Relaxed structures: P63/mmc InSe(0001) on C2/c SrSiO3(11-1)

11 cells of InSe(0001) on 2 of SrSiO3(11-1), with [5-4-10] along [112]; the film is strained by +3.7% and −2.9% in the plane and −0.3% along its normal. The learned potential PET-MAD placed the film on the substrate, for up to three pairs of terminations. DFT then relaxed up to 6 Å on each side of the interface, with the rest of the substrate held and the rest of the film rigid, and the same atoms of each slab alone.

The strained slab of P63/mmc InSe(0001) alone (66 In and 66 Se atoms), relaxed in r2SCAN+rVV10:
132
Lattice="-0.0818 10.9422 0 -14.2034 0 0 0 0 35.84" pbc="T T F"
Se -12.636 0.508 6.827
Se -8.77 1.503 6.827
Se -4.904 2.498 6.827
Se -1.038 3.492 6.827
Se -11.375 4.487 6.827
Se -7.509 5.482 6.827
Se -3.643 6.477 6.827
Se -13.98 7.471 6.827
Se -10.113 8.466 6.827
Se -6.247 9.461 6.827
Se -2.381 10.456 6.827
In -6.559 0.83 8.087
In -2.692 1.824 8.087
In -13.03 2.819 8.087
In -9.163 3.814 8.087
In -5.297 4.809 8.087
In -1.431 5.803 8.087
In -11.768 6.798 8.087
In -7.902 7.793 8.087
In -4.036 8.787 8.087
In -0.169 9.782 8.087
In -10.506 10.777 8.087
In -6.559 0.825 10.884
In -2.693 1.819 10.884
In -13.03 2.814 10.884
In -9.164 3.809 10.884
In -5.298 4.804 10.884
In -1.431 5.798 10.884
In -11.769 6.793 10.884
In -7.902 7.788 10.884
In -4.036 8.783 10.884
In -0.17 9.777 10.884
In -10.507 10.772 10.884
Se -12.642 0.504 12.139
Se -8.776 1.499 12.139
Se -4.91 2.493 12.139
Se -1.044 3.488 12.139
Se -11.381 4.483 12.139
Se -7.515 5.478 12.139
Se -3.648 6.472 12.139
Se -13.986 7.467 12.139
Se -10.119 8.462 12.139
Se -6.253 9.457 12.139
Se -2.387 10.451 12.139
Se -6.539 0.808 15.267
Se -2.673 1.803 15.267
Se -13.01 2.797 15.267
Se -9.144 3.792 15.267
Se -5.277 4.787 15.267
Se -1.411 5.782 15.267
Se -11.748 6.776 15.267
Se -7.882 7.771 15.267
Se -4.016 8.766 15.267
Se -0.15 9.761 15.267
Se -10.487 10.755 15.267
In -12.619 0.488 16.525
In -8.752 1.483 16.525
In -4.886 2.478 16.525
In -1.02 3.472 16.525
In -11.357 4.467 16.525
In -7.491 5.462 16.525
In -3.625 6.456 16.525
In -13.962 7.451 16.525
In -10.096 8.446 16.525
In -6.229 9.441 16.525
In -2.363 10.435 16.525
In -12.622 0.5 19.319
In -8.756 1.494 19.319
In -4.889 2.489 19.319
In -1.023 3.484 19.319
In -11.36 4.479 19.319
In -7.494 5.473 19.319
In -3.628 6.468 19.319
In -13.965 7.463 19.319
In -10.099 8.458 19.319
In -6.233 9.452 19.319
In -2.366 10.447 19.319
Se -6.542 0.822 20.575
Se -2.676 1.816 20.575
Se -13.013 2.811 20.575
Se -9.147 3.806 20.575
Se -5.281 4.801 20.575
Se -1.415 5.795 20.575
Se -11.752 6.79 20.575
Se -7.885 7.785 20.575
Se -4.019 8.78 20.575
Se -0.153 9.774 20.575
Se -10.49 10.769 20.575
Se -12.642 0.498 23.7
Se -8.776 1.492 23.7
Se -4.91 2.487 23.7
Se -1.043 3.482 23.7
Se -11.38 4.477 23.7
Se -7.514 5.471 23.7
Se -3.648 6.466 23.7
Se -13.985 7.461 23.7
Se -10.119 8.456 23.7
Se -6.253 9.45 23.7
Se -2.387 10.445 23.7
In -6.562 0.82 24.956
In -2.696 1.814 24.956
In -13.033 2.809 24.956
In -9.167 3.804 24.956
In -5.3 4.799 24.956
In -1.434 5.793 24.956
In -11.771 6.788 24.956
In -7.905 7.783 24.956
In -4.039 8.778 24.956
In -0.173 9.772 24.956
In -10.51 10.767 24.956
In -6.56 0.821 27.753
In -2.694 1.816 27.753
In -13.031 2.81 27.753
In -9.165 3.805 27.753
In -5.299 4.8 27.753
In -1.433 5.794 27.753
In -11.77 6.789 27.753
In -7.903 7.784 27.753
In -4.037 8.779 27.753
In -0.171 9.774 27.753
In -10.508 10.768 27.753
Se -12.638 0.498 29.013
Se -8.772 1.492 29.013
Se -4.906 2.487 29.013
Se -1.04 3.482 29.013
Se -11.377 4.477 29.013
Se -7.511 5.471 29.013
Se -3.644 6.466 29.013
Se -13.982 7.461 29.013
Se -10.116 8.456 29.013
Se -6.249 9.45 29.013
Se -2.383 10.445 29.013
